Relaxed structures: amorphous SiO2/HfO2 with an oxide layer of 50% Ba and 50% Gd

Each slab has the added oxide between SiO2 below and HfO2 above. Learned potentials melted, quenched and relaxed it. DFT then relaxed only its middle, for up to 12 steps.

A slab (Ba4Gd4Hf24O106Si24), relaxed in r2SCAN:
162
Lattice="10.5 0 0 0 10.5 0 0 0 30" pbc="T T F"
O 4.413 2.258 5.449
O 3.94 5.146 5.5
O 2.058 3.404 5.638
O 4.41 7.723 5.754
O 5.436 10.142 5.841
O 2.868 0.084 5.91
O 1.858 6.798 5.909
Si 3.628 3.621 5.983
O 9.622 7.086 5.957
O 0.536 1.276 6.147
O 7.02 7.79 6.115
Si 4.308 0.776 6.198
Si 3.434 6.524 6.235
O 0.703 9.109 6.328
Si 5.616 8.594 6.404
O 10.113 3.799 6.479
Si 0.883 2.815 6.567
O 7.891 5.193 6.588
Si 0.564 7.515 6.585
Si 1.424 10.497 6.647
Si 8.194 6.815 6.709
O 8.135 2.381 7.3
Si 8.693 3.921 7.252
O 3.928 3.719 7.572
O 4.317 1.161 7.79
O 3.536 6.479 7.845
O 5.439 8.671 8.021
O 1.507 2.741 8.084
O 0.491 7.145 8.182
O 1.609 0.13 8.268
O 6.822 0.281 8.318
O 8.406 7.182 8.289
Si 4.563 2.6 8.527
Si 7.302 1.797 8.584
O 6.127 2.892 8.624
O 8.848 4.271 8.813
Si 1.221 1.483 9.071
O 10.138 1.188 9.231
Si 9.74 7.282 9.228
Si 6.03 9.64 9.172
Si 3.597 6.456 9.491
O 4.038 2.372 10.037
O 5.051 5.806 9.956
O 7.777 1.73 10.123
O 2.401 5.619 10.114
O 4.892 10.249 10.092
O 9.882 5.99 10.159
O 9.69 8.621 10.16
O 6.896 8.688 10.166
O 3.599 7.949 10.288
Si 9.309 1.614 10.539
O 1.707 1.912 10.588
Si 8.935 4.634 10.556
O 7.321 4.625 10.785
O 9.786 3.123 10.862
Si 4.055 9.258 11.116
Si 3.217 1.524 11.155
Si 5.957 5.328 11.206
Gd 1.131 4.535 11.426
O 2.99 10.435 11.46
O 9.417 0.42 11.624
Si 9.517 9.296 11.63
Si 6.692 8.27 11.709
O 6.465 6.692 12.038
O 9.544 5.005 12.19
O 5.269 8.931 12.23
O 5.124 4.431 12.264
O 8.126 8.711 12.386
O 0.284 8.905 12.502
O 3.69 2.115 12.571
O 2.608 4.465 12.969
Si 3.978 3.621 13.174
O 2.802 8.642 13.42
Si 1.269 8.992 13.822
Ba 4.027 6.557 14.134
Ba 9.097 6.393 14.191
O 1.38 10.446 14.545
O 4.468 3.608 14.675
O 0.56 7.934 14.805
Gd 3.775 10.218 15.103
O 5.387 1.069 15.576
O 4.989 8.398 15.838
O 10.019 1.936 16.03
O 2.663 6.837 16.131
Ba 7.744 0.683 16.341
Hf 0.902 0.713 16.441
O 2.839 1.373 16.359
O 10.166 6.073 16.384
Hf 4.506 2.628 16.564
Hf 0.779 7.539 16.878
O 10.363 9.536 16.944
O 2.625 9.341 17.037
O 6.177 3.675 17.178
O 3.228 4.061 17.201
Hf 3.893 7.796 17.329
Ba 9.963 3.956 17.721
O 4.639 1.622 18.523
O 2.109 6.794 18.501
O 8.454 1.064 18.644
O 1.03 1.196 18.586
O 7.997 5.685 18.598
O 4.853 6.316 18.551
Hf 6.295 4.75 18.791
O 10.232 7.556 18.849
Gd 3.021 0.078 18.91
Hf 3.037 4.959 18.854
O 4.378 8.787 19.216
Gd 9.849 9.829 19.155
O 1.615 3.942 19.625
O 8.004 8.746 19.77
O 4.527 4.133 19.895
O 6.838 3.285 19.995
O 1.456 9.237 20.043
Hf 8.456 6.944 20.093
O 9.75 3.221 20.185
Hf 1.235 7.351 20.303
Hf 8.253 1.915 20.386
Hf 0.977 2.249 20.407
Hf 4.988 2.235 20.394
Hf 4.842 7.337 20.435
O 3.056 1.333 20.808
O 6.519 6.289 20.778
O 3.108 6.412 20.831
O 10.02 0.803 20.942
O 6.462 0.954 20.952
O 10.134 6.284 20.989
O 1.292 2.206 22.538
O 4.794 2.203 22.536
O 8.294 2.203 22.536
O 1.293 7.456 22.546
O 4.792 7.454 22.54
O 8.298 7.453 22.543
O 1.295 4.93 22.738
O 4.794 4.929 22.736
O 8.297 4.928 22.736
O 1.295 10.178 22.735
O 4.796 10.178 22.733
O 8.299 10.177 22.735
Hf 3.046 0.793 23.021
Hf 6.548 0.791 23.02
Hf 10.046 0.793 23.022
Hf 3.045 6.044 23.029
Hf 6.546 6.042 23.027
Hf 10.045 6.044 23.03
Hf 1.294 3.456 24.124
Hf 4.794 3.454 24.122
Hf 8.295 3.454 24.122
Hf 1.295 8.709 24.128
Hf 4.796 8.707 24.124
Hf 8.297 8.706 24.126
O 3.047 2.162 24.491
O 6.545 2.162 24.49
O 10.042 2.161 24.495
O 6.545 4.602 24.549
O 3.051 7.413 24.5
O 6.543 7.414 24.495
O 10.043 7.411 24.504
O 3.045 9.855 24.548
O 6.547 9.855 24.547
O 3.044 4.602 24.552
O 10.045 4.601 24.552
O 10.048 9.853 24.551

A slab (Ba4Gd4Hf24O106Si24), relaxed in r2SCAN:
162
Lattice="10.5 0 0 0 10.5 0 0 0 30" pbc="T T F"
O 0.461 9.756 5.448
O 0.655 1.933 5.553
O 9.621 7.134 5.643
O 3.019 0.403 5.88
O 9.746 4.379 5.947
Si 1.363 0.512 6.057
Si 9.87 8.713 6.141
O 8.379 9.39 6.131
Si 10.28 2.947 6.538
Si 9.252 5.818 6.591
O 5.738 10.232 6.56
Si 4.124 10.233 6.938
O 7.651 5.815 6.996
O 3.642 8.702 6.999
O 8.962 2.128 7.076
O 4.944 6.432 7.074
Si 7.14 9.61 7.188
O 2.16 6.698 7.537
O 0.056 8.493 7.594
O 1.25 0.537 7.673
Si 3.674 7.267 7.709
Si 6.43 6.566 7.789
O 0.745 3.134 7.853
O 10.139 5.967 7.947
O 6.796 8.162 7.852
Si 0.728 7.141 8.19
O 7.773 0.113 8.302
O 4.055 0.388 8.431
Si 8.644 1.46 8.528
Si 0.999 1.764 8.71
O 6.143 5.999 9.31
O 3.961 7.389 9.304
O 10.064 1.282 9.374
O 7.837 2.372 9.627
O 2.216 1.815 9.74
O 0.87 7.417 9.751
Si 3.422 0.693 9.877
Si 5.203 6.957 10.256
O 2.865 9.901 10.602
O 4.614 1.427 10.697
O 5.949 8.31 10.728
Si 7.653 3.314 10.942
O 6.022 3.631 10.89
O 8.827 4.412 11.029
Si 0.902 7.139 11.335
O 4.781 6.064 11.533
Si 4.859 2.737 11.555
O 0.616 5.57 11.637
O 2.339 7.648 11.876
O 10.143 7.958 12.035
Si 2.775 9.23 12.137
Ba 9.774 0.135 12.329
O 3.478 3.269 12.258
Si 9.843 4.771 12.34
Si 5.939 8.901 12.274
O 7.738 2.715 12.5
O 4.356 9.245 12.598
O 6.998 10.038 12.557
O 1.578 9.935 12.9
Si 5.316 6.212 13.064
O 6.326 7.506 13.135
O 5.422 2.375 13.166
O 8.971 5.914 13.194
O 10.336 3.603 13.283
O 6.304 4.912 13.417
Si 9.741 7.328 13.552
Si 6.749 3.361 13.663
Si 3.793 2.664 13.798
O 3.161 1.252 14.112
O 4.234 6.446 14.174
O 0.619 6.963 14.275
O 8.873 8.366 14.409
Gd 2.304 5.635 14.771
O 3.914 3.737 14.932
Ba 7.013 0.077 15.174
O 7.062 3.086 15.176
O 3.49 9.364 15.438
Si 3.355 0.466 15.6
Gd 7.167 6.713 15.56
O 4.757 1.162 16.125
Ba 9.933 3.346 16.079
O 6.123 8.492 16.105
Ba 0.496 8.831 16.194
O 1.997 0.729 16.428
O 9.067 0.701 16.538
O 1.699 4.485 16.485
O 2.472 6.979 16.474
O 5.403 6.003 16.718
O 8.85 5.977 16.654
Hf 4.289 7.986 16.709
Gd 5.241 3.269 16.846
Hf 1.928 5.576 18.083
O 4.199 9.505 18.18
O 6.918 1.915 18.309
O 3.936 4.444 18.274
O 7.083 4.499 18.347
O 0.026 4.659 18.405
O 0.364 7.119 18.427
Hf 8.924 0.774 18.468
O 0.057 2.081 18.477
Gd 1.878 0.763 18.644
O 3.933 1.852 18.606
Hf 8.952 5.925 18.632
O 3.794 7.013 18.586
O 7.144 7.101 18.585
Hf 5.504 5.787 18.83
O 10.281 9.852 18.844
O 7.388 9.956 18.902
Hf 5.502 0.507 18.983
O 1.983 4.428 19.883
Hf 7.192 3.24 20.016
Hf 3.668 3.283 20.046
Hf 0.162 3.383 20.016
Hf 0.441 8.318 20.04
O 2.089 9.565 19.985
Hf 3.711 8.408 20.056
Hf 7.086 8.387 20.097
O 8.857 4.487 20.213
O 5.446 4.358 20.319
O 8.845 1.875 20.41
O 8.997 7.434 20.39
O 5.388 9.61 20.422
O 1.944 2.011 20.52
O 5.484 7.092 20.521
O 5.557 1.816 20.551
O 2.023 7.143 20.572
O 0.219 3.07 22.166
O 3.716 3.071 22.163
O 7.217 3.072 22.164
O 0.221 8.323 22.16
O 3.719 8.321 22.161
O 7.221 8.323 22.16
O 0.218 0.543 22.36
O 3.718 0.544 22.356
O 7.22 0.546 22.358
O 0.215 5.794 22.36
O 3.719 5.795 22.359
O 7.216 5.794 22.358
Hf 1.968 1.658 22.648
Hf 5.469 1.659 22.645
Hf 8.97 1.66 22.649
Hf 1.967 6.908 22.644
Hf 5.468 6.91 22.645
Hf 8.966 6.908 22.646
Hf 0.217 4.322 23.75
Hf 3.717 4.322 23.748
Hf 7.215 4.322 23.748
Hf 0.218 9.57 23.747
Hf 3.718 9.572 23.746
Hf 7.219 9.573 23.746
O 1.968 3.026 24.121
O 5.467 3.026 24.118
O 8.969 3.027 24.121
O 1.967 8.277 24.115
O 5.47 8.278 24.116
O 8.968 8.277 24.117
O 1.969 0.218 24.173
O 5.467 0.218 24.17
O 8.967 0.219 24.175
O 1.967 5.468 24.171
O 5.467 5.468 24.173
O 8.964 5.468 24.174

A slab (Ba4Gd4Hf24O106Si24), relaxed in r2SCAN:
162
Lattice="10.5 0 0 0 10.5 0 0 0 30" pbc="T T F"
O 3.448 8.718 5.482
O 0.634 7.739 5.637
O 6.03 9.548 5.612
O 8.596 8.468 5.97
O 4.009 0.845 6.078
O 7.993 0.663 6.243
Si 2.166 7.961 6.208
Si 4.506 9.771 6.193
O 9.42 3.087 6.362
O 2.666 6.396 6.434
Si 7.485 9.611 6.384
O 3.148 3.468 6.545
O 9.349 5.873 6.453
Si 9.773 7.464 6.526
O 10.472 0.589 6.628
Si 9.185 1.55 6.921
Si 3.411 1.947 7.141
Si 2.521 4.906 7.142
Si 9.834 4.478 7.167
O 0.948 4.583 7.316
O 1.863 9.152 7.322
Si 1.078 0.036 7.683
O 2.069 1.305 7.799
O 4.611 9.432 7.791
O 7.209 9.273 7.947
O 10.144 7.732 8.103
O 4.399 2.02 8.438
O 8.902 1.745 8.521
O 3.348 5.159 8.499
O 9.188 4.302 8.655
Si 5.838 8.989 8.745
O 6.777 3.49 8.802
O 0.243 10.16 9.023
O 5.655 7.423 9.134
Si 8.304 3.107 9.323
Si 5.6 2.53 9.406
Si 9.811 8.823 9.407
O 6.599 1.395 9.966
Si 3.769 4.722 10.046
O 8.54 9.683 10.014
O 5.909 9.644 10.218
O 4.608 3.36 10.374
Ba 0.729 2.046 10.508
O 10.321 7.885 10.598
Si 7.244 0.019 10.683
O 4.719 5.769 10.734
O 8.789 2.949 10.821
O 2.312 4.543 10.787
Si 5.53 7.172 10.816
O 7.098 7.135 11.306
O 4.743 7.879 12.031
O 7.382 0.301 12.207
Si 10.421 7.523 12.173
Si 1.839 4.924 12.315
O 0.893 6.24 12.276
O 2.539 1.48 12.404
O 0.953 3.59 12.797
Si 7.457 7.049 12.914
O 9.089 7.025 12.92
O 0.42 8.911 12.863
Ba 4.737 10.351 13.121
O 0.168 1.125 13.306
Ba 8.024 2.797 13.352
O 2.967 5.182 13.375
Si 1.546 2.121 13.464
O 6.686 5.811 13.544
O 5.491 2.301 13.615
O 7.031 8.387 13.815
Si 0.096 10.098 13.926
Gd 4.577 6.479 14.058
O 3.142 8.188 14.443
O 9.129 9.971 14.539
O 1.848 2.371 15.002
Si 5.272 2.775 15.1
Si 7.802 9.149 15.067
O 1.272 10.004 15.071
O 4.723 4.282 15.331
O 9.163 3.977 15.501
Ba 0.958 5.082 15.462
Si 2.185 8.653 15.633
O 6.798 10.286 15.642
O 6.734 2.755 15.929
O 4.521 1.596 16.056
O 8.328 8.084 16.134
O 1.074 7.635 16.212
O 4.619 6.778 16.43
Gd 2.172 1.057 16.76
O 3.072 9.405 16.809
Hf 6.262 1.103 17.096
Hf 8.461 3.894 17.237
Hf 4.67 5.018 17.205
O 2.732 4.55 17.333
Gd 9.79 8.046 17.664
O 6.751 4.993 17.764
O 0.228 2.293 17.874
O 10.069 5.007 17.942
O 8.018 1.989 18.051
Gd 4.519 8.277 18.161
O 0.698 9.915 18.224
O 5.932 9.986 18.322
O 2.73 2.185 18.486
O 5.488 2.369 18.625
O 8.603 9.644 18.648
Hf 1.479 3.767 18.751
Hf 9.787 0.802 18.937
O 4.719 6.038 19.052
O 1.494 5.874 19.199
O 8.448 6.846 19.218
Hf 6.764 5.821 19.72
O 8.255 4.292 19.833
O 3.071 7.962 19.806
O 3.247 0.21 19.947
Hf 10.039 5.804 19.915
Hf 3.987 2.062 19.988
Hf 7.148 2.575 20.009
Hf 1.729 9.496 20.013
Hf 7.08 9.725 19.975
O 3.097 3.977 20.168
Hf 3.066 5.988 20.313
O 6.135 7.849 20.289
O 8.303 0.928 20.357
O 0.474 0.58 20.506
O 0.344 4.067 20.512
O 0.314 7.737 20.478
O 5.781 0.853 20.568
O 5.803 4.102 20.562
O 7.072 2.445 22.113
O 1.822 2.455 22.111
O 1.824 5.943 22.106
O 7.073 5.947 22.109
O 1.824 9.446 22.111
O 7.074 9.441 22.112
O 4.546 2.444 22.305
O 9.795 2.449 22.303
O 4.548 5.944 22.302
O 9.798 5.947 22.299
O 4.548 9.443 22.303
O 9.8 9.45 22.305
Hf 0.412 0.7 22.595
Hf 5.663 0.694 22.596
Hf 0.415 4.198 22.593
Hf 5.663 4.196 22.595
Hf 0.415 7.696 22.59
Hf 5.666 7.694 22.596
Hf 3.078 2.446 23.694
Hf 8.329 2.446 23.695
Hf 3.079 5.944 23.691
Hf 8.332 5.945 23.693
Hf 3.079 9.443 23.693
Hf 8.33 9.444 23.694
O 1.786 0.701 24.065
O 4.226 0.692 24.118
O 7.035 0.695 24.065
O 9.476 0.697 24.121
O 1.787 4.202 24.068
O 4.228 4.194 24.119
O 7.038 4.199 24.065
O 9.479 4.197 24.118
O 1.788 7.695 24.062
O 4.228 7.694 24.119
O 7.038 7.696 24.069
O 9.48 7.695 24.115

A slab (Ba4Gd4Hf24O106Si24), relaxed in r2SCAN:
162
Lattice="10.5 0 0 0 10.5 0 0 0 29" pbc="T T F"
O 6.463 9.793 5.13
O 0.962 0.732 5.183
O 8.982 10.395 5.191
O 3.79 0.089 5.412
O 9.45 2.54 5.432
O 8.366 7.775 5.368
O 7.145 3.904 5.511
O 9.337 5.275 5.741
Si 7.912 9.303 5.709
Si 9.97 1.032 5.791
O 4.889 5.607 5.814
O 4.597 8.189 5.858
Si 2.286 0.317 6.048
Si 5.062 9.721 5.968
O 4.737 3.018 6.054
Si 8.681 3.822 6.079
Si 5.747 4.28 6.245
Si 9.066 6.73 6.423
Si 4.341 6.861 6.719
O 0.046 7.358 6.753
O 1.889 9.407 6.759
O 2.49 1.681 6.921
O 2.732 6.909 7.064
Si 3.699 2.698 7.244
Si 1.471 7.931 7.316
O 7.829 9.237 7.343
O 9.979 0.842 7.407
O 5.452 10.163 7.507
O 8.748 3.639 7.698
O 8.011 6.479 7.682
O 3.157 4.156 7.784
O 6.177 4.528 7.796
O 5.326 6.929 8.028
O 0.675 4.201 8.423
Si 6.609 5.971 8.403
Si 6.807 9.943 8.397
O 4.516 2.015 8.463
O 7.59 0.823 8.785
Si 9.219 0.802 8.796
O 1.107 8.209 8.918
Si 9.762 3.619 8.966
Si 2.17 4.246 9.026
O 9.707 2.119 9.605
O 9.647 9.987 9.621
O 2.429 5.652 9.741
O 6.491 9.097 9.714
O 1.738 0.124 9.941
Si 4.144 2.38 10.048
O 2.572 3.016 10.016
O 6.865 6.006 9.97
Si 0.72 9.403 9.986
O 9.455 4.487 10.287
O 5.086 3.604 10.638
O 4.142 1.266 11.175
Si 2.394 5.955 11.312
Si 6.211 9.158 11.303
Si 7.162 6.292 11.521
O 2.705 7.482 11.568
O 0.392 9.171 11.569
Si 9.856 5.124 11.698
O 4.662 9.122 11.662
O 0.866 5.684 11.82
O 8.734 6.251 11.842
Gd 2.2 0.675 12.006
O 6.784 7.776 11.97
O 7.006 10.335 12.023
Gd 9.184 0.168 12.075
Si 4.941 4.254 12.136
O 3.487 5.068 12.114
O 6.228 5.272 12.33
O 0.299 1.789 12.558
Si 3.62 8.31 12.621
O 9.768 4.232 13.023
O 8.327 2.068 13.201
O 2.721 9.454 13.309
O 4.905 3.359 13.435
Si 9.795 2.672 13.487
O 4.226 7.433 13.798
Ba 6.036 1.167 14.083
Ba 10.326 7.551 14.131
O 9.601 10.088 14.084
O 8.145 6.625 14.619
O 2.096 0.935 14.831
Gd 6.277 7.578 14.862
Ba 3.105 4.917 14.99
O 10.163 2.57 15.081
Ba 7.598 4.345 15.224
Hf 0.273 0.557 15.319
O 5.468 9.581 15.45
Gd 3.198 9.576 15.581
O 5.426 5.825 15.668
O 0.789 5.927 15.861
O 0.969 9.282 16.078
O 7.119 0.539 17.215
O 4.06 0.37 17.257
O 10.147 0.79 17.307
O 6.581 7.756 17.334
O 3.959 7.964 17.309
O 9.241 4.261 17.436
O 3.793 4.619 17.365
O 6.574 4.396 17.525
O 9.33 7.773 17.49
Hf 10.49 6.011 17.619
Hf 5.73 9.65 17.556
Hf 5.367 5.945 17.676
Hf 0.109 2.784 17.864
Hf 0.235 9.216 17.991
O 1.996 2.242 18.264
O 1.24 7.418 18.418
O 1.1 4.528 18.485
O 1.881 9.797 18.934
Hf 3.241 0.824 18.999
Hf 8.048 0.789 18.99
Hf 2.982 4.098 19.017
Hf 7.933 7.716 19.043
Hf 7.838 4.303 19.051
Hf 3.042 7.964 19.058
O 6.966 9.534 19.24
O 7.134 2.467 19.308
O 6.74 6.103 19.322
O 3.948 6.076 19.44
O 9.651 2.431 19.468
O 9.312 6.042 19.478
O 4.358 9.549 19.496
O 9.476 9.596 19.491
O 4.175 2.547 19.571
O 3.034 0.799 21.168
O 8.287 0.805 21.154
O 3.035 4.289 21.174
O 8.287 4.301 21.154
O 3.037 7.787 21.167
O 8.289 7.799 21.151
O 5.561 7.797 21.347
O 0.312 0.801 21.363
O 5.558 0.801 21.351
O 0.313 4.299 21.366
O 5.56 4.299 21.357
O 0.315 7.802 21.358
Hf 9.696 2.551 21.645
Hf 9.698 6.051 21.642
Hf 4.444 9.547 21.645
Hf 9.699 9.551 21.642
Hf 4.44 2.549 21.653
Hf 4.442 6.047 21.652
Hf 7.028 0.802 22.736
Hf 7.031 4.301 22.739
Hf 7.031 7.801 22.733
Hf 1.78 0.797 22.754
Hf 1.778 4.296 22.759
Hf 1.779 7.796 22.752
O 3.071 2.541 23.132
O 8.318 2.555 23.111
O 3.07 6.046 23.127
O 8.319 6.055 23.105
O 3.071 9.542 23.115
O 8.318 9.552 23.103
O 0.627 2.548 23.183
O 5.879 2.551 23.173
O 0.627 6.051 23.179
O 5.88 6.054 23.173
O 0.628 9.549 23.18
O 5.88 9.551 23.166

A slab (Ba4Gd4Hf24O106Si24), relaxed in r2SCAN:
162
Lattice="10.5 0 0 0 10.5 0 0 0 30" pbc="T T F"
O 3.967 4.629 5.454
O 3.258 1.998 5.689
O 1.226 3.705 5.745
O 4.621 7.228 5.787
Si 2.859 3.557 6.049
O 6.643 5.344 6.117
Si 5.016 5.669 6.201
O 9.648 1.973 6.517
O 9.304 4.615 6.497
O 6.356 9.007 6.451
O 3.869 9.921 6.505
O 8.404 7.239 6.555
Si 10.417 3.417 6.727
Si 4.815 8.59 6.721
O 8.76 9.915 6.678
Si 3.644 0.997 6.936
Si 8.084 5.656 6.881
Si 7.81 8.662 7.083
Si 8.967 0.831 7.466
O 5.014 1.647 7.524
O 2.965 3.715 7.66
O 4.716 5.544 7.778
O 7.546 1.38 8.024
O 2.458 1.23 8.078
O 0.539 3.223 8.246
O 4.599 8.04 8.25
O 2.336 6.853 8.434
O 8.011 5.58 8.51
Si 2.073 2.758 8.612
Si 6.07 1.26 8.671
Si 3.93 6.607 8.676
O 7.625 8.585 8.716
O 9.85 0.458 8.76
O 5.637 10.237 9.04
O 10.43 6.488 9.234
O 0.984 8.976 9.326
Si 1.214 7.393 9.531
Si 8.985 5.928 9.776
Si 6.611 9.178 9.837
O 5.946 2.272 9.916
Si 0.167 10.204 9.94
O 2.33 3.04 10.192
O 4.184 6.274 10.252
O 1.349 0.691 10.525
O 9.402 4.506 10.506
O 8.264 6.872 10.813
O 5.658 8.294 10.782
O 7.375 10.075 10.971
O 1.619 7.289 11.114
Si 1.649 2.079 11.294
O 9.881 9.764 11.26
Si 6.354 2.524 11.439
Si 4.823 7.121 11.469
O 7.947 2.657 11.662
O 0.104 2.48 11.752
Si 9.339 3.552 11.787
O 5.486 3.722 12.024
O 5.885 1.186 12.329
O 5.776 6.262 12.459
O 3.737 7.762 12.529
Si 7.026 10.475 12.485
O 2.421 1.699 12.648
Si 2.047 7.818 12.606
O 1.959 9.443 12.899
Gd 0.144 0.295 12.981
Ba 8.834 6.724 13.084
O 9.406 4.26 13.204
Si 5.549 4.809 13.225
Gd 3.84 0.083 13.364
O 8.275 0.438 13.419
O 6.303 9.437 13.505
O 1.288 7.015 13.744
O 4.142 4.882 14.028
O 6.742 4.711 14.261
O 9.959 9.363 14.737
O 0.024 1.344 15.13
Hf 7.833 9.669 15.119
Ba 8.387 3.043 15.23
O 4.336 1.698 15.313
Ba 5.217 7.201 15.25
O 7.67 7.819 15.331
O 4.112 9.651 15.355
Gd 3.723 3.826 15.832
Si 10.479 10.444 15.9
Ba 0.269 6.809 16.126
O 6.431 0.154 16.206
Si 4.787 0.383 16.178
O 1.289 9.965 16.649
O 2.09 4.925 16.831
O 9.091 10.283 16.849
O 9.154 4.767 16.86
O 5.122 5.101 16.936
O 4.389 0.491 17.767
O 7.172 3.327 18.625
O 0.107 8.438 18.642
O 0.302 3.293 18.707
O 3.758 3.647 18.728
Hf 1.838 4.627 18.721
Hf 5.679 4.742 18.742
Hf 9.01 4.668 18.734
O 0.197 5.848 18.742
O 7.347 5.888 18.713
O 7.166 8.591 18.691
Gd 2.005 9.883 18.67
O 3.954 8.672 18.765
Hf 8.975 9.701 18.845
Hf 5.643 9.956 19.081
O 7.496 0.535 19.315
O 10.308 0.494 19.484
O 2.248 1.18 19.894
O 2.292 6.23 19.924
O 5.32 6.253 20.091
Hf 0.247 7.25 20.236
Hf 7.285 7.245 20.235
O 5.275 1.037 20.296
Hf 0.408 2.148 20.294
Hf 7.117 2.212 20.284
Hf 3.756 2.373 20.296
Hf 3.751 7.505 20.34
O 9.008 6.151 20.515
O 8.982 3.131 20.649
O 5.55 3.55 20.722
O 1.959 8.662 20.742
O 8.961 8.688 20.7
O 1.997 3.544 20.771
O 5.554 8.768 20.785
O 0.245 2.306 22.388
O 3.749 2.306 22.392
O 7.246 2.308 22.391
O 0.247 7.555 22.388
O 3.749 7.556 22.391
O 7.242 7.557 22.393
O 0.248 4.831 22.583
O 3.75 4.833 22.584
O 7.244 4.834 22.585
O 0.247 10.083 22.583
O 3.749 10.083 22.584
O 7.245 10.085 22.582
Hf 1.999 3.717 22.871
Hf 5.496 3.716 22.875
Hf 8.996 3.718 22.872
Hf 1.997 8.969 22.87
Hf 5.497 8.966 22.873
Hf 8.996 8.969 22.872
Hf 0.248 1.056 23.972
Hf 3.749 1.052 23.975
Hf 7.248 1.054 23.975
Hf 0.248 6.303 23.971
Hf 3.749 6.303 23.974
Hf 7.246 6.302 23.977
O 1.993 2.349 24.345
O 8.999 2.347 24.347
O 1.994 7.597 24.341
O 5.497 7.596 24.349
O 8.999 7.594 24.342
O 5.501 2.347 24.351
O 2 5.155 24.398
O 5.495 5.153 24.406
O 8.996 5.153 24.398
O 2 10.407 24.396
O 5.498 10.404 24.402
O 8.996 10.405 24.398

A slab (Ba4Gd4Hf24O106Si24), relaxed in r2SCAN:
162
Lattice="10.5 0 0 0 10.5 0 0 0 30" pbc="T T F"
O 2.502 4.258 5.309
O 5.231 5.897 5.531
O 10.445 3.09 5.727
Si 3.899 4.96 5.958
O 7.493 2.953 6.152
O 7.966 6.501 6.187
Si 1.437 3.488 6.322
O 4.702 3.563 6.286
Si 9.06 3.06 6.667
Si 6.396 6.218 6.675
O 0.376 6.528 6.7
O 3.147 6.063 6.931
O 2.119 2.193 6.986
Si 6.14 3.351 7.035
Si 9.309 6.097 7.07
O 9.16 4.525 7.312
O 5.918 7.503 7.53
O 6.425 4.864 7.612
Si 1.668 5.991 7.621
O 9.197 1.808 7.701
O 1.319 4.409 7.681
O 5.834 2.175 8.104
O 0.034 9.004 8.304
O 5.696 10.062 8.269
O 3.481 0.656 8.35
Si 2.323 1.757 8.538
O 9.209 6.753 8.518
Si 6.169 8.598 8.69
Si 5.029 0.92 8.769
O 7.749 8.847 8.881
Si 9.263 8.36 8.998
O 0.892 1.212 9.06
O 1.892 6.64 9.101
Si 9.854 1.72 9.183
O 2.481 3.011 9.583
Gd 1.583 8.628 9.845
O 10.211 3.078 10.03
O 8.968 0.757 10.092
O 5.462 8.158 10.076
O 5.164 1.177 10.311
Ba 7.693 4.395 10.517
O 9.63 8.755 10.603
Si 1.269 3.278 10.677
O 0.96 4.756 11.239
Si 9.179 10.212 11.37
O 2.421 9.748 11.539
O 7.387 7.39 11.615
Si 5.831 7.985 11.687
O 1.172 7.248 11.78
O 1.745 2.394 11.93
O 0.043 0.104 12.144
O 5.066 6.624 12.16
Gd 5.902 1.032 12.261
O 7.941 10.354 12.318
O 6.885 3.066 12.368
Si 1.563 5.713 12.354
O 3.054 5.279 12.607
O 8.62 5.292 12.642
O 5.588 9.235 12.621
Si 1.483 10.158 12.74
Si 8.132 6.784 12.94
O 4.192 2.022 13.23
Si 0.433 7.621 13.229
Si 2.633 2.172 13.297
O 9.359 7.857 13.277
Si 4.238 6.067 13.441
O 1.998 0.736 13.835
O 0.808 6.13 13.812
O 1.141 8.921 13.837
Gd 7.096 4.277 14.152
O 7.235 6.75 14.258
O 2.09 3.268 14.352
O 4.997 5.005 14.407
O 3.687 7.172 14.459
Ba 7.52 9.191 15.071
O 7.706 2.568 15.442
O 9.384 0.451 15.665
O 10.433 2.889 15.821
Si 1.482 3.408 15.829
Si 9.071 1.965 16.066
O 1.744 4.947 16.273
Gd 4.478 6.401 16.326
Ba 1.226 10.272 16.3
O 6.575 5.101 16.733
O 9.342 5.47 16.769
Hf 0.609 6.537 16.818
O 2.288 2.487 16.917
O 5.81 8.081 16.891
O 9.894 8.145 16.938
O 2.301 7.746 17.043
Si 7.925 5.458 17.517
O 8.789 2.028 17.703
Ba 5.995 2.667 17.823
O 7.787 6.827 18.45
O 4.056 4.309 18.643
O 4.226 6.869 18.712
O 8.023 4.359 18.807
O 0.697 6.804 18.795
Hf 5.934 8.12 18.821
Hf 2.463 3.071 18.874
O 0.66 4.223 18.897
O 0.734 9.399 18.916
O 4.234 9.393 18.908
O 7.749 9.357 18.869
Hf 2.566 8.069 19.041
Hf 9.455 8.13 18.951
Hf 9.686 2.86 19.242
O 0.921 1.722 19.342
O 3.596 1.575 19.371
O 6.155 1.152 19.967
Hf 4.295 5.419 20.278
O 6.049 6.612 20.295
Hf 4.39 0.187 20.44
O 9.256 1.249 20.401
O 9.411 6.572 20.435
Hf 7.656 0.037 20.487
Hf 0.597 0.113 20.465
Hf 0.718 5.519 20.463
Hf 7.658 5.471 20.527
O 2.491 6.596 20.486
O 2.463 4.068 20.792
O 5.974 4.196 20.846
O 9.504 9.27 20.81
O 2.463 9.637 20.806
O 9.476 4.064 20.891
O 5.978 9.276 20.853
O 0.71 2.288 22.428
O 4.207 2.288 22.429
O 7.709 2.291 22.427
O 0.711 7.539 22.43
O 4.208 7.539 22.431
O 7.712 7.54 22.43
O 0.716 4.816 22.625
O 4.214 4.815 22.625
O 7.715 4.817 22.622
O 0.714 10.064 22.624
O 4.213 10.064 22.625
O 7.714 10.066 22.622
Hf 2.464 3.7 22.914
Hf 5.964 3.701 22.912
Hf 9.464 3.702 22.912
Hf 2.463 8.951 22.916
Hf 5.963 8.952 22.914
Hf 9.463 8.952 22.915
Hf 0.714 1.037 24.012
Hf 4.214 1.037 24.013
Hf 7.715 1.038 24.011
Hf 0.716 6.287 24.015
Hf 4.216 6.285 24.015
Hf 7.715 6.286 24.014
O 2.46 2.33 24.387
O 5.961 2.331 24.383
O 9.461 2.331 24.384
O 2.467 5.138 24.439
O 5.966 5.14 24.438
O 9.465 5.14 24.438
O 2.461 7.58 24.39
O 5.961 7.581 24.386
O 9.464 7.581 24.388
O 2.465 10.389 24.439
O 5.965 10.39 24.437
O 9.464 10.39 24.438
